Relaxed surfaces of MoDy5B6O18 (P-1)

Miller indices refer to the conventional cell with roughly a = 8.5 Å, b = 8.6 Å, c = 6.2 Å, alpha = 103.3°, beta = 62.4°, gamma = 119.8°. A slab's termination, or an adsorbate's site, needn't be the most stable one. Unless it was free, the lattice is the bulk crystal's, which may come from another functional.

A (11-1) slab with H2O added as an adsorbate (18 B, 15 Dy, 2 H, 3 Mo and 55 O atoms, net moment 9 μB), relaxed in r2SCAN with the first 30 atoms held:
93
Lattice="9.3174 0 0 -1.5031 12.5412 0 0 0 23.1503" pbc="T T F"
O 1.839 0.31 6.504
O 0.639 4.488 6.702
O 2.501 8.854 6.668
O 7.498 0.324 6.756
O 4.9 3.676 6.775
O 7.255 8.409 6.857
O 3.678 11.007 6.958
O 5.7 6.481 7.064
O -1.044 10.906 7.12
B 2.691 10.089 7.204
B 6.156 7.764 7.324
B -0.549 12.174 7.311
B 6.978 1.388 7.405
Dy 0.691 2.445 7.379
O 7.627 2.633 7.401
Mo 6.635 4.559 7.421
B 0.276 5.593 7.383
O 1.033 6.767 7.412
Dy 0.055 8.854 7.396
Dy 5.998 10.778 7.355
B 3.785 3.696 7.533
Dy 3.39 6.985 7.532
Dy 3.822 0.33 7.579
O 2.992 2.565 7.755
O 8.403 5.609 8.139
O 5.251 8.543 8.083
O 1.655 10.505 8.074
O 5.816 1.238 8.193
O 3.387 4.85 8.233
O 0.559 0.405 8.401
O 6.068 4.211 9.358
O 0.637 3.323 9.509
O -0.562 8.473 9.516
O 6.095 11.428 9.493
O 3.229 7.497 9.628
O 3.307 0.097 9.686
O 4.039 10.345 10.016
Dy 2.635 4.112 10.194
B 5.66 5.265 10.164
O 6.298 6.468 10.155
B 4.876 11.419 10.155
Mo -0.001 0.006 10.324
O 8.257 1.856 10.349
Dy 6.009 2.061 10.252
B 8.876 3.079 10.32
Dy -0.74 6.274 10.317
B -1.078 9.475 10.332
O -0.458 10.698 10.292
Dy 5.17 8.435 10.445
Dy 1.79 10.479 10.406
B 2.931 1.13 10.494
O 1.52 6.083 10.504
B 2.174 7.284 10.487
O 3.767 2.206 10.634
O 4.622 5.002 11.024
O 4.506 12.454 10.966
O 8.354 4.079 11.138
O 1.711 1.123 11.157
O 7.166 9.24 11.155
O 1.787 8.348 11.269
O 7.257 12.152 12.257
O 4.457 7.711 12.438
O -0.621 6.961 12.488
O 1.977 11.327 12.452
O 6.141 2.047 12.574
O 2.537 3.996 12.564
O 4.823 10.004 12.902
Dy 4.403 5.575 13.111
B 4.028 8.869 13.12
Dy 3.968 12.223 13.074
Dy 7.737 3.699 13.245
O 0.15 9.947 13.225
B 0.813 11.181 13.239
B 8.345 0.386 13.339
Dy 1.797 1.781 13.295
B 1.647 4.792 13.322
O 6.761 5.806 13.254
B 7.535 6.959 13.266
Mo 1.153 8.011 13.262
Dy 7.109 10.124 13.257
B 5.108 2.469 13.443
O 8.836 1.658 13.528
O 2.113 6.069 13.571
O 4.119 1.556 13.697
O 0.536 4.167 13.804
O 2.911 8.899 13.862
O 0.309 12.245 13.901
O 5.303 3.705 13.976
O 7.243 8.05 14.04
O 5.957 12.251 14.142
H -0.703 7.858 15.028
O 0.265 7.717 15.244
H 0.377 6.786 15.475

A (11-1) slab with H2O added as an adsorbate (18 B, 15 Dy, 2 H, 3 Mo and 55 O atoms, net moment 9 μB), relaxed in r2SCAN with the first 30 atoms held:
93
Lattice="9.3174 0 0 -1.5031 12.5412 0 0 0 23.1503" pbc="T T F"
O 1.839 0.31 6.504
O 0.639 4.488 6.702
O 2.501 8.854 6.668
O 7.498 0.324 6.756
O 4.9 3.676 6.775
O 7.255 8.409 6.857
O 3.678 11.007 6.958
O 5.7 6.481 7.064
O -1.044 10.906 7.12
B 2.691 10.089 7.204
B 6.156 7.764 7.324
B -0.549 12.174 7.311
B 6.978 1.388 7.405
Dy 0.691 2.445 7.379
O 7.627 2.633 7.401
Mo 6.635 4.559 7.421
B 0.276 5.593 7.383
O 1.033 6.767 7.412
Dy 0.055 8.854 7.396
Dy 5.998 10.778 7.355
B 3.785 3.696 7.533
Dy 3.39 6.985 7.532
Dy 3.822 0.33 7.579
O 2.992 2.565 7.755
O 8.403 5.609 8.139
O 5.251 8.543 8.083
O 1.655 10.505 8.074
O 5.816 1.238 8.193
O 3.387 4.85 8.233
O 0.559 0.405 8.401
O 6.08 4.171 9.359
O 0.626 3.326 9.507
O -0.54 8.445 9.516
O 6.083 11.407 9.513
O 3.196 7.533 9.632
O 3.313 0.102 9.673
O 6.302 6.439 10.135
O 4.037 10.323 10.059
Dy 2.643 4.101 10.172
B 5.671 5.229 10.157
B 4.876 11.397 10.213
Dy 6.002 1.991 10.287
B 8.873 3.069 10.325
Dy -0.747 6.25 10.323
B -1.067 9.449 10.322
O -0.467 10.677 10.272
Mo 7.81 12.529 10.32
O 8.259 1.843 10.361
Dy 5.191 8.427 10.421
Dy 1.781 10.496 10.417
B 2.929 1.126 10.485
O 1.526 6.074 10.516
B 2.167 7.278 10.505
O 3.762 2.199 10.652
O 4.633 4.975 11.021
O 1.691 1.142 11.115
O 4.527 12.412 11.05
O 8.359 4.063 11.156
O 7.185 9.202 11.153
O 1.779 8.327 11.329
O 1.877 11.485 12.326
O 7.402 12.12 12.287
O 4.499 7.659 12.392
O 2.578 3.986 12.53
O -0.567 6.936 12.514
O 6.13 2.053 12.609
O 4.837 9.936 12.975
Dy 4.442 5.545 13.112
B 4.111 8.768 13.147
Dy 1.798 1.872 13.198
O 6.806 5.766 13.241
Dy 3.892 12.154 13.219
B 8.395 0.343 13.334
Dy 7.734 3.66 13.258
B 1.674 4.744 13.31
B 7.562 6.941 13.275
Mo 1.192 7.95 13.257
Dy 7.187 10.081 13.263
O 0.345 9.899 13.424
O 8.857 1.627 13.532
B 5.094 2.476 13.469
O 2.116 6.012 13.595
B 1.203 11.083 13.55
O 4.072 1.596 13.707
O 0.6 4.043 13.767
O 5.313 3.705 14.021
O 7.209 8.042 13.967
O 3.016 8.675 13.954
O 6.003 12.194 14.112
O 0.322 12.253 14.095
H 2.632 10.091 14.58
O 2.297 11.032 14.592
H 0.48 12.208 15.045

A (11-1) slab with H2O added as an adsorbate (18 B, 15 Dy, 2 H, 3 Mo and 55 O atoms, net moment 9 μB), relaxed in r2SCAN with the first 30 atoms held:
93
Lattice="9.3174 0 0 -1.5031 12.5412 0 0 0 23.1503" pbc="T T F"
O 1.839 0.31 6.504
O 0.639 4.488 6.702
O 2.501 8.854 6.668
O 7.498 0.324 6.756
O 4.9 3.676 6.775
O 7.255 8.409 6.857
O 3.678 11.007 6.958
O 5.7 6.481 7.064
O -1.044 10.906 7.12
B 2.691 10.089 7.204
B 6.156 7.764 7.324
B -0.549 12.174 7.311
B 6.978 1.388 7.405
Dy 0.691 2.445 7.379
O 7.627 2.633 7.401
Mo 6.635 4.559 7.421
B 0.276 5.593 7.383
O 1.033 6.767 7.412
Dy 0.055 8.854 7.396
Dy 5.998 10.778 7.355
B 3.785 3.696 7.533
Dy 3.39 6.985 7.532
Dy 3.822 0.33 7.579
O 2.992 2.565 7.755
O 8.403 5.609 8.139
O 5.251 8.543 8.083
O 1.655 10.505 8.074
O 5.816 1.238 8.193
O 3.387 4.85 8.233
O 0.559 0.405 8.401
O 6.071 4.209 9.359
O 0.655 3.314 9.515
O -0.553 8.463 9.513
O 6.104 11.423 9.491
O 3.163 7.573 9.617
O 3.311 0.096 9.691
O 4.045 10.343 9.999
O 6.296 6.467 10.137
B 4.881 11.415 10.147
Dy 6.014 2.064 10.249
Dy 2.654 4.13 10.222
B 5.654 5.261 10.172
O 8.266 1.845 10.343
B 8.892 3.068 10.319
Dy 8.555 6.258 10.325
B -1.066 9.464 10.332
O -0.443 10.686 10.306
Mo -1.499 12.539 10.322
Dy 5.18 8.433 10.423
Dy 1.806 10.487 10.39
B 2.932 1.131 10.499
O 1.512 6.092 10.514
B 2.142 7.3 10.493
O 3.766 2.206 10.641
O 4.63 5.005 11.038
O 4.502 12.447 10.955
O 8.364 4.065 11.138
O 7.172 9.227 11.146
O 1.716 1.11 11.165
O 1.729 8.352 11.305
O 7.258 12.12 12.245
O 4.38 7.692 12.34
O -0.603 7.007 12.512
O 1.999 11.272 12.473
O 6.16 2 12.57
O 2.547 3.999 12.593
O 4.821 9.96 12.884
B 4.026 8.828 13.076
Dy 3.989 12.206 13.062
Dy 4.418 5.567 13.209
O 6.815 5.751 13.181
Mo 1.183 7.979 13.238
B 8.365 0.346 13.339
Dy 1.812 1.767 13.3
Dy 7.742 3.66 13.251
B 1.631 4.772 13.34
B 7.528 6.938 13.253
O 0.175 9.9 13.279
Dy 7.121 10.097 13.252
B 0.832 11.145 13.259
B 5.127 2.433 13.438
O 8.854 1.613 13.534
O 2.067 6.061 13.601
O 4.133 1.522 13.685
O 0.533 4.121 13.802
O 2.957 8.818 13.913
O 0.316 12.216 13.894
O 5.336 3.661 13.973
O 7.089 8.005 13.985
O 5.982 12.194 14.139
H 5.728 7.383 14.817
O 4.882 6.92 15.093
H 4.194 7.607 15.133

A (11-1) slab with H2O added as an adsorbate (18 B, 15 Dy, 2 H, 3 Mo and 55 O atoms, net moment 9 μB), relaxed in r2SCAN with the first 30 atoms held:
93
Lattice="9.3174 0 0 -1.5031 12.5412 0 0 0 23.1503" pbc="T T F"
O 1.839 0.31 6.504
O 0.639 4.488 6.702
O 2.501 8.854 6.668
O 7.498 0.324 6.756
O 4.9 3.676 6.775
O 7.255 8.409 6.857
O 3.678 11.007 6.958
O 5.7 6.481 7.064
O -1.044 10.906 7.12
B 2.691 10.089 7.204
B 6.156 7.764 7.324
B -0.549 12.174 7.311
B 6.978 1.388 7.405
Dy 0.691 2.445 7.379
O 7.627 2.633 7.401
Mo 6.635 4.559 7.421
B 0.276 5.593 7.383
O 1.033 6.767 7.412
Dy 0.055 8.854 7.396
Dy 5.998 10.778 7.355
B 3.785 3.696 7.533
Dy 3.39 6.985 7.532
Dy 3.822 0.33 7.579
O 2.992 2.565 7.755
O 8.403 5.609 8.139
O 5.251 8.543 8.083
O 1.655 10.505 8.074
O 5.816 1.238 8.193
O 3.387 4.85 8.233
O 0.559 0.405 8.401
O 6.076 4.191 9.362
O 0.637 3.316 9.507
O -0.543 8.458 9.517
O 6.1 11.431 9.499
O 3.179 7.556 9.627
O 3.324 0.096 9.687
O 4.055 10.336 10.02
O 6.29 6.457 10.138
Dy 2.635 4.101 10.194
B 5.658 5.248 10.157
B 4.888 11.415 10.183
Dy 6.013 2.014 10.276
B 8.881 3.069 10.324
Dy 8.559 6.257 10.315
B -1.067 9.464 10.329
O -0.442 10.684 10.292
Mo -1.494 12.535 10.322
O 8.265 1.844 10.359
Dy 5.176 8.432 10.441
Dy 1.813 10.48 10.381
B 2.942 1.125 10.498
O 1.516 6.08 10.504
B 2.151 7.284 10.494
O 3.771 2.205 10.645
O 4.615 4.999 11.016
O 4.52 12.429 11.012
O 8.363 4.07 11.143
O 7.168 9.226 11.138
O 1.721 1.115 11.153
O 1.753 8.335 11.313
O 7.347 12.127 12.262
O 4.407 7.688 12.417
O 1.96 11.313 12.409
O -0.588 6.943 12.504
O 6.147 2.058 12.601
O 2.553 4.008 12.566
O 4.808 9.965 12.915
Dy 4.413 5.552 13.109
B 4.035 8.833 13.124
O 6.776 5.784 13.209
Mo 1.146 7.976 13.225
B 0.831 11.166 13.233
Dy 3.954 12.217 13.197
B 8.397 0.359 13.327
Dy 1.817 1.77 13.284
Dy 7.75 3.688 13.255
B 1.644 4.784 13.323
B 7.532 6.954 13.257
O 0.181 9.92 13.275
Dy 7.099 10.103 13.27
O 8.861 1.64 13.519
B 5.112 2.482 13.464
O 2.094 6.071 13.577
O 4.111 1.583 13.711
O 0.55 4.138 13.796
O 7.177 8.053 13.95
O 2.926 8.842 13.922
O 0.371 12.224 13.944
O 5.312 3.716 14.004
O 6.015 12.211 14.122
H 2.927 10.205 14.762
O 3.053 11.154 15.101
H 2.175 11.492 15.327

A (11-1) slab with NH3 added as an adsorbate (18 B, 15 Dy, 3 H, 3 Mo, 1 N and 54 O atoms, net moment 9 μB), relaxed in r2SCAN with the first 30 atoms held:
94
Lattice="9.3174 0 0 -1.5031 12.5412 0 0 0 23.1503" pbc="T T F"
O 1.839 0.31 6.504
O 0.639 4.488 6.702
O 2.501 8.854 6.668
O 7.498 0.324 6.756
O 4.9 3.676 6.775
O 7.255 8.409 6.857
O 3.678 11.007 6.958
O 5.7 6.481 7.064
O -1.044 10.906 7.12
B 2.691 10.089 7.204
B 6.156 7.764 7.324
B -0.549 12.174 7.311
B 6.978 1.388 7.405
Dy 0.691 2.445 7.379
O 7.627 2.633 7.401
Mo 6.635 4.559 7.421
B 0.276 5.593 7.383
O 1.033 6.767 7.412
Dy 0.055 8.854 7.396
Dy 5.998 10.778 7.355
B 3.785 3.696 7.533
Dy 3.39 6.985 7.532
Dy 3.822 0.33 7.579
O 2.992 2.565 7.755
O 8.403 5.609 8.139
O 5.251 8.543 8.083
O 1.655 10.505 8.074
O 5.816 1.238 8.193
O 3.387 4.85 8.233
O 0.559 0.405 8.401
O 6.076 4.194 9.36
O 0.638 3.315 9.507
O -0.545 8.463 9.514
O 6.102 11.426 9.496
O 3.182 7.553 9.626
O 3.318 0.097 9.688
O 4.052 10.339 10.014
O 6.29 6.46 10.138
Dy 2.634 4.106 10.193
B 5.659 5.251 10.156
B 4.886 11.418 10.172
Dy 6.01 2.024 10.271
B 8.88 3.071 10.322
Dy 8.558 6.265 10.318
B -1.066 9.467 10.328
O -0.441 10.687 10.3
Mo -1.499 12.537 10.323
O 8.262 1.848 10.356
Dy 5.176 8.436 10.439
Dy 1.814 10.49 10.396
B 2.937 1.129 10.496
O 1.515 6.083 10.505
B 2.151 7.287 10.491
O 3.766 2.208 10.64
O 4.619 4.996 11.016
O 4.514 12.437 10.99
O 8.364 4.073 11.141
O 7.169 9.226 11.136
O 1.717 1.114 11.155
O 1.748 8.34 11.305
O 7.308 12.134 12.259
O 4.42 7.688 12.406
O 1.978 11.307 12.445
O -0.595 6.946 12.504
O 6.144 2.058 12.599
O 2.551 4.008 12.56
O 4.808 9.965 12.921
Dy 4.414 5.56 13.105
B 4.032 8.829 13.125
O 6.775 5.785 13.221
Mo 1.159 7.975 13.227
Dy 3.961 12.226 13.18
B 8.385 0.358 13.341
Dy 1.81 1.775 13.283
Dy 7.749 3.691 13.251
B 1.646 4.779 13.324
B 7.531 6.956 13.264
O 0.182 9.92 13.28
Dy 7.103 10.099 13.261
B 0.833 11.166 13.25
O 8.852 1.638 13.534
B 5.107 2.488 13.46
O 2.096 6.064 13.586
O 4.103 1.594 13.705
O 0.554 4.128 13.799
O 2.926 8.814 13.913
O 0.35 12.229 13.936
O 5.314 3.718 14.005
O 7.175 8.054 13.96
O 6.016 12.205 14.15
H 2.981 10.335 15.077
N 3.099 11.332 15.307
H 2.181 11.711 15.52
H 3.681 11.408 16.132

A (11-1) slab with NH3 added as an adsorbate (18 B, 15 Dy, 3 H, 3 Mo, 1 N and 54 O atoms, net moment 9 μB), relaxed in r2SCAN with the first 30 atoms held:
94
Lattice="9.3174 0 0 -1.5031 12.5412 0 0 0 23.1503" pbc="T T F"
O 1.839 0.31 6.504
O 0.639 4.488 6.702
O 2.501 8.854 6.668
O 7.498 0.324 6.756
O 4.9 3.676 6.775
O 7.255 8.409 6.857
O 3.678 11.007 6.958
O 5.7 6.481 7.064
O -1.044 10.906 7.12
B 2.691 10.089 7.204
B 6.156 7.764 7.324
B -0.549 12.174 7.311
B 6.978 1.388 7.405
Dy 0.691 2.445 7.379
O 7.627 2.633 7.401
Mo 6.635 4.559 7.421
B 0.276 5.593 7.383
O 1.033 6.767 7.412
Dy 0.055 8.854 7.396
Dy 5.998 10.778 7.355
B 3.785 3.696 7.533
Dy 3.39 6.985 7.532
Dy 3.822 0.33 7.579
O 2.992 2.565 7.755
O 8.403 5.609 8.139
O 5.251 8.543 8.083
O 1.655 10.505 8.074
O 5.816 1.238 8.193
O 3.387 4.85 8.233
O 0.559 0.405 8.401
O 6.071 4.21 9.358
O 0.654 3.315 9.512
O -0.556 8.469 9.513
O 6.098 11.428 9.49
O 3.181 7.553 9.623
O 3.311 0.1 9.689
O 4.045 10.339 10.014
O 6.296 6.469 10.14
Dy 6.011 2.065 10.249
Dy 2.654 4.13 10.218
B 5.654 5.263 10.17
B 4.88 11.416 10.152
Mo 9.316 0.003 10.322
O 8.262 1.851 10.342
B 8.89 3.072 10.317
Dy 8.557 6.263 10.318
B -1.072 9.47 10.329
O -0.448 10.692 10.303
Dy 5.172 8.425 10.441
Dy 1.801 10.494 10.394
B 2.93 1.133 10.498
O 1.511 6.09 10.504
B 2.147 7.293 10.487
O 3.765 2.208 10.646
O 4.628 5.008 11.034
O 4.502 12.45 10.958
O 8.366 4.071 11.135
O 7.164 9.235 11.141
O 1.712 1.114 11.16
O 1.739 8.351 11.29
O 7.257 12.139 12.25
O 4.408 7.706 12.4
O -0.592 6.987 12.49
O 1.998 11.309 12.462
O 6.157 2.022 12.571
O 2.545 4.008 12.593
O 4.821 9.983 12.916
B 4.023 8.852 13.111
Dy 3.991 12.22 13.066
Dy 7.743 3.683 13.244
Dy 4.41 5.576 13.206
O 6.815 5.776 13.213
Mo 1.171 7.997 13.222
O 0.18 9.924 13.249
Dy 7.124 10.107 13.25
B 8.365 0.367 13.343
Dy 1.812 1.777 13.291
B 1.627 4.786 13.335
B 7.547 6.956 13.259
B 0.835 11.168 13.25
B 5.13 2.448 13.448
O 8.857 1.635 13.535
O 2.06 6.077 13.585
O 4.135 1.539 13.697
O 0.534 4.133 13.809
O 2.92 8.864 13.896
O 0.32 12.229 13.904
O 5.341 3.676 13.991
O 7.173 8.044 13.981
O 5.981 12.224 14.149
H 5.678 7.286 15.106
N 4.806 6.79 15.33
H 4.08 7.488 15.473
H 4.948 6.291 16.2

A (11-1) slab with NH3 added as an adsorbate (18 B, 15 Dy, 3 H, 3 Mo, 1 N and 54 O atoms, net moment 9 μB), relaxed in r2SCAN with the first 30 atoms held:
94
Lattice="9.3174 0 0 -1.5031 12.5412 0 0 0 23.1503" pbc="T T F"
O 1.839 0.31 6.504
O 0.639 4.488 6.702
O 2.501 8.854 6.668
O 7.498 0.324 6.756
O 4.9 3.676 6.775
O 7.255 8.409 6.857
O 3.678 11.007 6.958
O 5.7 6.481 7.064
O -1.044 10.906 7.12
B 2.691 10.089 7.204
B 6.156 7.764 7.324
B -0.549 12.174 7.311
B 6.978 1.388 7.405
Dy 0.691 2.445 7.379
O 7.627 2.633 7.401
Mo 6.635 4.559 7.421
B 0.276 5.593 7.383
O 1.033 6.767 7.412
Dy 0.055 8.854 7.396
Dy 5.998 10.778 7.355
B 3.785 3.696 7.533
Dy 3.39 6.985 7.532
Dy 3.822 0.33 7.579
O 2.992 2.565 7.755
O 8.403 5.609 8.139
O 5.251 8.543 8.083
O 1.655 10.505 8.074
O 5.816 1.238 8.193
O 3.387 4.85 8.233
O 0.559 0.405 8.401
O 6.071 4.211 9.356
O 0.639 3.316 9.507
O -0.559 8.481 9.509
O 6.094 11.431 9.492
O 3.222 7.499 9.627
O 3.314 0.096 9.686
O 4.036 10.348 10.012
Dy 6.006 2.064 10.25
Dy 2.63 4.116 10.196
B 5.66 5.263 10.164
O 6.295 6.467 10.159
B 4.874 11.421 10.153
Mo 9.311 0.01 10.324
B 8.878 3.083 10.32
Dy -0.745 6.292 10.325
B -1.08 9.48 10.326
O -0.459 10.702 10.303
O 8.255 1.861 10.355
Dy 5.159 8.435 10.443
Dy 1.788 10.477 10.407
B 2.932 1.128 10.492
O 1.514 6.082 10.499
B 2.163 7.288 10.485
O 3.763 2.206 10.642
O 4.623 4.993 11.024
O 4.505 12.456 10.963
O 8.362 4.089 11.136
O 7.158 9.236 11.137
O 1.713 1.111 11.154
O 1.767 8.348 11.264
O 7.275 12.162 12.264
O 4.442 7.71 12.433
O -0.618 6.974 12.51
O 1.985 11.32 12.461
O 6.154 2.053 12.572
O 2.53 3.98 12.567
O 4.815 10.001 12.894
Dy 4.417 5.57 13.109
B 4.028 8.864 13.127
Dy 3.982 12.225 13.067
Dy 7.757 3.71 13.246
Dy 7.107 10.11 13.238
B 8.363 0.393 13.348
Dy 1.822 1.762 13.284
B 1.653 4.794 13.323
O 6.77 5.804 13.267
B 7.528 6.973 13.283
Mo 1.161 7.999 13.285
O 0.162 9.943 13.26
B 0.828 11.174 13.259
B 5.124 2.468 13.448
O 8.859 1.663 13.544
O 2.147 6.064 13.558
O 4.138 1.551 13.701
O 0.533 4.203 13.815
O 2.927 8.887 13.899
O 0.339 12.239 13.933
O 5.315 3.703 13.986
O 7.189 8.07 14.015
O 5.967 12.257 14.144
H -0.559 7.905 15.33
N 0.458 7.792 15.37
H 0.683 6.89 15.776
H 0.855 8.516 15.958

A (11-1) slab with NH3 added as an adsorbate (18 B, 15 Dy, 3 H, 3 Mo, 1 N and 54 O atoms, net moment 9 μB), relaxed in r2SCAN with the first 30 atoms held:
94
Lattice="9.3174 0 0 -1.5031 12.5412 0 0 0 23.1503" pbc="T T F"
O 1.839 0.31 6.504
O 0.639 4.488 6.702
O 2.501 8.854 6.668
O 7.498 0.324 6.756
O 4.9 3.676 6.775
O 7.255 8.409 6.857
O 3.678 11.007 6.958
O 5.7 6.481 7.064
O -1.044 10.906 7.12
B 2.691 10.089 7.204
B 6.156 7.764 7.324
B -0.549 12.174 7.311
B 6.978 1.388 7.405
Dy 0.691 2.445 7.379
O 7.627 2.633 7.401
Mo 6.635 4.559 7.421
B 0.276 5.593 7.383
O 1.033 6.767 7.412
Dy 0.055 8.854 7.396
Dy 5.998 10.778 7.355
B 3.785 3.696 7.533
Dy 3.39 6.985 7.532
Dy 3.822 0.33 7.579
O 2.992 2.565 7.755
O 8.403 5.609 8.139
O 5.251 8.543 8.083
O 1.655 10.505 8.074
O 5.816 1.238 8.193
O 3.387 4.85 8.233
O 0.559 0.405 8.401
O 6.07 4.21 9.356
O 0.637 3.317 9.508
O -0.562 8.482 9.51
O 6.091 11.432 9.492
O 3.224 7.496 9.628
O 3.314 0.098 9.686
O 4.036 10.346 10.012
Dy 6.002 2.063 10.25
Dy 2.628 4.117 10.195
B 5.66 5.261 10.165
O 6.295 6.466 10.16
B 4.872 11.42 10.153
Mo 9.309 0.01 10.323
B 8.876 3.083 10.32
Dy -0.745 6.293 10.325
B -1.081 9.481 10.327
O -0.46 10.703 10.303
O 8.252 1.862 10.354
Dy 5.16 8.434 10.444
Dy 1.788 10.48 10.407
B 2.93 1.129 10.492
O 1.513 6.084 10.502
B 2.164 7.289 10.485
O 3.759 2.208 10.643
O 4.623 4.991 11.025
O 4.5 12.455 10.963
O 8.36 4.089 11.136
O 7.158 9.237 11.14
O 1.709 1.11 11.153
O 1.769 8.351 11.26
O 7.266 12.166 12.261
O 4.442 7.711 12.434
O -0.624 6.972 12.513
O 1.983 11.324 12.463
O 6.15 2.05 12.573
O 2.52 3.983 12.564
O 4.815 10.002 12.898
Dy 4.413 5.571 13.107
B 4.027 8.866 13.127
Dy 3.981 12.225 13.068
Dy 7.749 3.711 13.244
Dy 7.105 10.115 13.241
B 8.359 0.395 13.347
Dy 1.817 1.762 13.281
B 1.646 4.797 13.322
O 6.764 5.804 13.27
B 7.52 6.975 13.284
Mo 1.156 8.003 13.282
O 0.159 9.943 13.254
B 0.825 11.175 13.258
B 5.118 2.467 13.446
O 8.855 1.665 13.542
O 2.144 6.066 13.561
O 4.132 1.551 13.7
O 0.525 4.209 13.818
O 2.923 8.89 13.896
O 0.33 12.238 13.93
O 5.309 3.703 13.983
O 7.178 8.072 14.01
O 5.967 12.258 14.147
H -0.554 7.901 15.347
N 0.458 7.75 15.362
H 0.652 6.808 15.684
H 0.892 8.407 15.999

A (11-1) slab (18 B, 15 Dy, 3 Mo and 54 O atoms, net moment 9 μB), relaxed in r2SCAN with the first 30 atoms held:
90
Lattice="9.3174 0 0 -1.5031 12.5412 0 0 0 23.1503" pbc="T T F"
O 1.839 0.31 6.504
O 0.639 4.488 6.702
O 2.501 8.854 6.668
O 7.498 0.324 6.756
O 4.9 3.676 6.775
O 7.255 8.409 6.857
O 3.678 11.007 6.958
O 5.7 6.481 7.064
O -1.044 10.906 7.12
B 2.691 10.089 7.204
B 6.156 7.764 7.324
B -0.549 12.174 7.311
B 6.978 1.388 7.405
Dy 0.691 2.445 7.379
O 7.627 2.633 7.401
Mo 6.635 4.559 7.421
B 0.276 5.593 7.383
O 1.033 6.767 7.412
Dy 0.055 8.854 7.396
Dy 5.998 10.778 7.355
B 3.785 3.696 7.533
Dy 3.39 6.985 7.532
Dy 3.822 0.33 7.579
O 2.992 2.565 7.755
O 8.403 5.609 8.139
O 5.251 8.543 8.083
O 1.655 10.505 8.074
O 5.816 1.238 8.193
O 3.387 4.85 8.233
O 0.559 0.405 8.401
O 6.067 4.209 9.355
O 0.637 3.317 9.508
O -0.547 8.471 9.513
O 6.095 11.427 9.492
O 3.189 7.544 9.626
O 3.309 0.092 9.688
O 4.039 10.343 10.012
O 6.292 6.467 10.146
Dy 2.634 4.104 10.196
B 5.656 5.263 10.159
B 4.876 11.418 10.154
Mo 9.314 0.001 10.324
O 8.258 1.849 10.346
Dy 6.012 2.06 10.253
B 8.877 3.073 10.318
Dy 8.563 6.271 10.322
B -1.071 9.471 10.33
O -0.451 10.694 10.3
Dy 5.174 8.439 10.448
Dy 1.796 10.483 10.396
B 2.932 1.126 10.496
O 1.517 6.075 10.497
B 2.152 7.28 10.484
O 3.768 2.201 10.638
O 4.619 5 11.019
O 4.499 12.452 10.961
O 8.351 4.072 11.134
O 7.169 9.228 11.14
O 1.713 1.117 11.156
O 1.739 8.333 11.29
O 7.25 12.138 12.247
O 4.423 7.695 12.414
O -0.595 6.935 12.503
O 1.993 11.307 12.455
O 6.153 2.038 12.574
O 2.558 4.002 12.563
O 4.817 9.98 12.895
Dy 4.419 5.56 13.114
B 4.024 8.849 13.113
Dy 3.986 12.214 13.071
O 6.776 5.778 13.233
Mo 1.171 7.987 13.224
O 0.181 9.912 13.243
B 0.83 11.157 13.242
B 8.358 0.37 13.337
Dy 1.811 1.767 13.294
Dy 7.753 3.689 13.252
B 1.653 4.781 13.321
B 7.534 6.951 13.262
Dy 7.115 10.099 13.269
B 5.118 2.455 13.444
O 8.853 1.639 13.527
O 2.109 6.064 13.58
O 4.131 1.538 13.692
O 0.554 4.136 13.789
O 7.173 8.055 13.944
O 2.906 8.87 13.867
O 0.311 12.22 13.891
O 5.308 3.69 13.979
O 5.97 12.236 14.144
